Relaxed point defects in MgZnSnO4 (Imma)

Each is one defect in a periodic cell, named by the atoms that it adds and removes. Nearby atoms may have rearranged, and its site needn't be the most stable one. Unless it was free, the lattice is the bulk crystal's, which may come from another functional.

In in place of one Mg atom (InMg11O48Sn12Zn12, charge +1), loosely relaxed in r2SCAN:
84
Lattice="6.0066 0 8.5872 6.0066 0 -8.5872 3.0033 9.3306 4.2936" pbc="T T T"
O 5.958 0.098 -6.581
O 4.423 1.556 -4.356
O 7.64 1.556 -4.27
O 7.621 4.645 -4.254
Zn 5.967 1.556 -3.05
O 9.007 6.1 -2.265
O 9.023 3.244 -2.226
Mg 7.504 4.666 -2.138
O 6.003 3.233 -2.024
O 6.008 6.095 -2.03
Zn 3.042 1.556 -1.241
Zn 8.968 1.556 -1.194
Zn 9.011 7.741 -1.179
Sn 11.959 3.132 -0.054
O 10.59 4.683 -0.052
O 1.368 1.556 -0.021
O 7.393 1.555 0.048
O 10.592 1.556 0.031
Sn 5.999 3.118 0.009
O 4.595 4.669 -0.041
O 7.408 4.667 -0.038
Sn 6.007 6.223 0.001
O 7.421 7.774 0.042
O 10.625 7.797 0.04
Sn 6.015 9.323 -0.008
O 4.588 1.555 0.063
Zn 3.005 4.701 1.18
Zn 8.996 4.675 1.212
O 6.015 0.12 2.041
O 6.016 2.991 2.041
O 11.964 3.014 2.006
O 6.006 6.348 2.033
O 12.01 6.341 2.028
O 6.011 9.209 2.025
In 1.503 1.556 2.149
Mg 7.509 1.556 2.147
Mg 10.449 1.556 2.117
Mg 4.51 7.776 2.139
Mg 7.509 7.773 2.147
O 12.027 9.198 2.068
Mg 4.569 1.556 2.178
Mg 10.507 7.776 2.156
O 3.053 0.097 2.288
O 9.002 0.12 2.254
O 3.054 3.014 2.289
O 9.002 2.991 2.254
O 3.007 6.341 2.266
O 9.011 6.348 2.263
O 9.006 9.209 2.27
Zn 6.02 4.675 3.083
Zn 12.014 4.701 3.115
O 7.624 1.555 4.246
O 13.595 7.758 4.241
Sn 14.962 9.312 4.24
O 4.427 1.556 4.263
Sn 3.058 3.126 4.347
Sn 9.018 3.118 4.286
O 4.424 4.683 4.347
O 7.608 4.667 4.333
O 10.423 4.669 4.335
Sn 3.004 6.222 4.294
Sn 9.009 6.222 4.294
O 4.395 7.797 4.255
O 7.597 7.774 4.252
O 10.413 7.775 4.256
Sn 9.002 9.323 4.302
Zn 6.05 1.556 5.489
Zn 6.007 7.741 5.473
Zn 12 7.767 5.506
O 9.014 3.233 6.318
O 9.009 6.095 6.326
Mg 4.505 4.701 6.441
Mg 7.514 4.667 6.433
Mg 10.512 4.669 6.441
O 5.994 3.244 6.52
O 6.01 6.101 6.56
Zn 9.022 7.767 7.377
O 7.399 4.645 8.548
Sn 6.007 6.217 8.587
O 7.426 7.758 8.641
O 10.61 7.776 8.626
Sn 6.061 9.317 8.641
Mg 7.509 7.741 10.735
O 8.997 9.198 10.814

In in place of one Sn atom (InMg12O48Sn11Zn12, charge -1), loosely relaxed in r2SCAN:
84
Lattice="6.0066 0 8.5872 6.0066 0 -8.5872 3.0033 9.3306 4.2936" pbc="T T T"
O 6.007 0.151 -6.487
Mg 7.497 1.547 -6.454
O 4.403 1.562 -4.334
O 7.609 1.559 -4.332
O 7.608 4.659 -4.251
Zn 6.005 1.553 -3.1
O 9.006 3.239 -2.266
O 9.011 6.095 -2.254
Mg 7.512 4.669 -2.153
O 6.006 3.232 -2.036
O 6.003 6.09 -2.03
Zn 2.984 1.566 -1.197
Zn 9.03 1.565 -1.196
Zn 9.014 7.8 -1.227
Sn 6.007 0.002 -0.002
O 4.606 1.555 0.04
O 7.405 1.556 0.042
Sn 6.007 3.108 -0.003
O 4.605 4.661 -0.046
O 7.411 4.662 -0.046
O 10.609 4.676 -0.048
Sn 6.008 6.223 -0.001
O 7.41 7.774 0.043
O 10.611 7.777 0.044
O 1.45 1.631 0.055
O 10.563 1.631 0.057
Zn 2.993 4.656 1.202
Zn 9.017 4.662 1.196
O 6.008 0.126 2.031
O 6.008 2.991 2.031
O 12.014 3.009 2.038
O 6.012 6.342 2.025
O 12.01 6.35 2.026
O 6.016 9.216 2.029
O 12.006 9.217 2.03
Mg 10.525 1.549 2.133
Mg 4.501 1.555 2.145
Mg 7.512 1.557 2.145
Mg 7.506 7.778 2.143
Mg 10.517 7.779 2.143
O 3.004 6.325 2.248
Mg 4.493 7.786 2.155
O 3.011 0.117 2.257
O 9.001 0.119 2.259
O 3.008 2.984 2.261
O 9.006 2.993 2.263
O 9.01 6.344 2.258
O 9.01 9.209 2.258
Zn 5.999 4.673 3.092
Zn 12.025 4.677 3.085
O 4.409 1.557 4.244
O 7.608 1.561 4.245
O 4.455 7.704 4.23
O 13.568 7.703 4.233
O 7.613 7.778 4.246
O 10.411 7.779 4.249
Sn 3.004 0.004 4.29
Sn 9.01 0.002 4.291
Sn 3.004 3.109 4.289
Sn 9.01 3.112 4.29
O 4.407 4.657 4.335
O 7.605 4.672 4.334
O 10.414 4.673 4.333
Sn 3.005 6.237 4.291
Sn 9.01 6.225 4.291
Zn 6.003 1.534 5.515
Zn 5.987 7.77 5.483
Zn 12.034 7.769 5.484
O 9.015 3.245 6.318
O 9.012 6.103 6.324
Mg 4.506 4.667 6.437
Mg 7.505 4.666 6.441
Mg 10.512 4.668 6.437
O 6.007 3.239 6.541
O 6.011 6.096 6.553
Zn 9.011 7.781 7.39
O 7.411 4.675 8.538
In 6.008 0.002 8.584
Sn 6.007 3.1 8.582
Sn 6.007 6.22 8.584
O 7.406 7.775 8.62
O 10.614 7.772 8.622
Mg 7.521 7.787 10.741
O 9.011 9.184 10.775
